Relaxed surfaces of GdIrSb (Pnma)

Miller indices refer to the conventional cell with roughly a = 7.2 Å, b = 4.6 Å, c = 7.9 Å. A slab's termination, or an adsorbate's site, needn't be the most stable one. Unless it was free, the lattice is the bulk crystal's, which may come from another functional.

A (100) slab (16 Gd, 16 Ir and 16 Sb atoms, net moment 0.8 μB), relaxed in RPBE with the first 25 atoms held:
48
Lattice="7.9844 0 0 0 9.176 0 0 0 30.0245" pbc="T T F"
Gd 5.577 8.018 6.777
Gd 2.284 1.076 6.889
Gd 2.294 5.821 6.885
Sb 7.234 1.29 7.697
Sb 7.244 5.583 7.699
Ir 0.904 3.43 8.114
Ir 0.673 8.031 8.083
Ir 4.669 1.03 8.594
Ir 4.673 5.857 8.599
Sb 3.444 3.443 8.849
Sb 3.235 8.032 9.006
Gd 6.44 3.44 10.101
Gd 6.44 8.028 10.101
Gd 1.544 1.148 10.29
Gd 1.544 5.736 10.29
Sb 4.693 1.146 11.496
Sb 4.693 5.734 11.496
Ir 3.287 3.441 11.71
Ir 3.287 8.029 11.71
Ir 7.279 1.147 12.342
Ir 7.279 5.735 12.342
Sb 0.701 3.441 12.556
Sb 0.701 8.029 12.556
Gd 5.536 3.439 13.762
Gd 5.536 8.027 13.762
Gd 2.423 1.15 13.982
Gd 2.423 5.732 13.982
Sb 7.278 1.146 15.163
Sb 7.278 5.732 15.163
Ir 0.684 8.027 15.344
Ir 0.73 3.44 15.359
Ir 4.681 1.132 15.974
Ir 4.681 5.745 15.973
Sb 3.311 3.439 16.217
Sb 3.264 8.027 16.173
Gd 6.465 3.438 17.44
Gd 6.421 8.027 17.475
Gd 1.501 1.156 17.73
Gd 1.501 5.723 17.73
Ir 3.018 8.026 18.813
Sb 4.599 1.055 18.897
Ir 3.346 3.438 18.934
Sb 4.599 5.822 18.894
Ir 7.235 1.296 19.462
Ir 7.234 5.582 19.46
Sb 0.89 3.439 20.039
Sb 0.575 8.027 19.976
Gd 5.784 3.439 20.74

A (100) slab (16 Gd, 16 Ir and 16 Sb atoms, net moment 0.7 μB), relaxed in RPBE with the first 25 atoms held:
48
Lattice="7.9844 0 0 0 9.176 0 0 0 30.0245" pbc="T T F"
Gd 5.785 3.44 6.781
Sb 0.887 3.44 7.49
Sb 0.555 8.028 7.545
Ir 7.236 1.299 8.057
Ir 7.235 5.58 8.058
Sb 4.604 1.049 8.623
Ir 3.344 3.438 8.591
Sb 4.603 5.828 8.624
Ir 3.012 8.027 8.673
Gd 1.497 1.153 9.792
Gd 1.497 5.727 9.792
Gd 6.44 3.438 10.101
Gd 6.44 8.026 10.101
Sb 3.292 3.441 11.307
Sb 3.292 8.029 11.307
Ir 4.697 1.146 11.521
Ir 4.697 5.734 11.521
Ir 0.705 3.44 12.153
Ir 0.705 8.028 12.153
Sb 7.284 1.145 12.367
Sb 7.284 5.733 12.367
Gd 2.448 1.148 13.573
Gd 2.448 5.736 13.573
Gd 5.536 3.439 13.762
Gd 5.536 8.027 13.762
Sb 0.687 3.441 14.962
Sb 0.687 8.03 14.955
Ir 7.275 1.15 15.18
Ir 7.278 5.733 15.18
Ir 3.271 8.028 15.715
Ir 3.274 3.44 15.883
Sb 4.697 1.142 16.03
Sb 4.698 5.737 16.025
Gd 1.502 1.235 17.211
Gd 1.505 5.649 17.21
Gd 6.477 8.025 17.428
Gd 6.394 3.437 17.52
Sb 3.19 8.031 18.426
Sb 3.414 3.442 18.733
Ir 4.641 1.015 18.916
Ir 4.645 5.87 18.912
Ir 0.852 3.425 19.418
Ir 0.658 8.029 19.419
Sb 7.202 1.273 19.856
Sb 7.216 5.596 19.85
Gd 2.255 1.034 20.618
Gd 2.268 5.863 20.622
Gd 5.506 8.014 20.728

A (100) slab with CO added as an adsorbate (1 C, 16 Gd, 16 Ir, 1 O and 16 Sb atoms), relaxed in RPBE with the first 25 atoms held:
50
Lattice="7.9844 0 0 0 9.176 0 0 0 30.0245" pbc="T T F"
Gd 5.785 3.44 6.781
Sb 0.887 3.44 7.49
Sb 0.555 8.028 7.545
Ir 7.236 1.299 8.057
Ir 7.235 5.58 8.058
Sb 4.604 1.049 8.623
Ir 3.344 3.438 8.591
Sb 4.603 5.828 8.624
Ir 3.012 8.027 8.673
Gd 1.497 1.153 9.792
Gd 1.497 5.727 9.792
Gd 6.44 3.438 10.101
Gd 6.44 8.026 10.101
Sb 3.292 3.441 11.307
Sb 3.292 8.029 11.307
Ir 4.697 1.146 11.521
Ir 4.697 5.734 11.521
Ir 0.705 3.44 12.153
Ir 0.705 8.028 12.153
Sb 7.284 1.145 12.367
Sb 7.284 5.733 12.367
Gd 2.448 1.148 13.573
Gd 2.448 5.736 13.573
Gd 5.536 3.439 13.762
Gd 5.536 8.027 13.762
Sb 0.684 3.442 14.966
Sb 0.694 8.028 14.968
Ir 7.265 1.148 15.157
Ir 7.258 5.732 15.16
Ir 3.295 8.03 15.699
Ir 3.283 3.445 15.822
Sb 4.688 1.152 16.017
Sb 4.686 5.73 16.012
Gd 1.521 1.223 17.255
Gd 1.514 5.661 17.263
Gd 6.485 8.03 17.424
Gd 6.434 3.434 17.535
Sb 3.288 8.02 18.469
Ir 4.727 1.072 18.797
Sb 3.403 3.441 18.843
Ir 4.753 5.777 18.765
Ir 0.61 8.02 19.237
Ir 0.801 3.423 19.308
Sb 7.266 1.242 19.822
Sb 7.256 5.624 19.834
Gd 2.37 0.786 20.778
Gd 2.357 6.128 20.76
Gd 5.478 8.048 20.88
C 3.251 7.901 21.814
O 3.87 9.012 22.284

A (100) slab with CO added as an adsorbate (1 C, 16 Gd, 16 Ir, 1 O and 16 Sb atoms, net moment 0.8 μB), relaxed in RPBE with the first 25 atoms held:
50
Lattice="7.9844 0 0 0 9.176 0 0 0 30.0245" pbc="T T F"
Gd 5.577 8.018 6.777
Gd 2.284 1.076 6.889
Gd 2.294 5.821 6.885
Sb 7.234 1.29 7.697
Sb 7.244 5.583 7.699
Ir 0.904 3.43 8.114
Ir 0.673 8.031 8.083
Ir 4.669 1.03 8.594
Ir 4.673 5.857 8.599
Sb 3.444 3.443 8.849
Sb 3.235 8.032 9.006
Gd 6.44 3.44 10.101
Gd 6.44 8.028 10.101
Gd 1.544 1.148 10.29
Gd 1.544 5.736 10.29
Sb 4.693 1.146 11.496
Sb 4.693 5.734 11.496
Ir 3.287 3.441 11.71
Ir 3.287 8.029 11.71
Ir 7.279 1.147 12.342
Ir 7.279 5.735 12.342
Sb 0.701 3.441 12.556
Sb 0.701 8.029 12.556
Gd 5.536 3.439 13.762
Gd 5.536 8.027 13.762
Gd 2.44 1.128 13.982
Gd 2.44 5.755 13.982
Sb 7.299 1.147 15.148
Sb 7.3 5.731 15.149
Ir 0.746 3.439 15.348
Ir 0.695 8.027 15.336
Ir 4.708 1.143 15.958
Ir 4.708 5.736 15.957
Sb 3.314 3.44 16.195
Sb 3.26 8.028 16.275
Gd 6.532 3.438 17.407
Gd 6.432 8.028 17.424
Gd 1.542 1.128 17.743
Gd 1.542 5.751 17.743
Sb 4.68 1.123 18.806
Sb 4.679 5.754 18.804
Ir 3.361 3.438 18.906
Ir 3.221 8.027 19.106
Ir 7.27 1.314 19.455
Ir 7.268 5.564 19.453
Sb 0.925 3.439 20.013
Sb 0.457 8.027 19.958
Gd 5.827 3.44 20.747
C 3.451 8.026 20.949
O 3.629 8.025 22.106
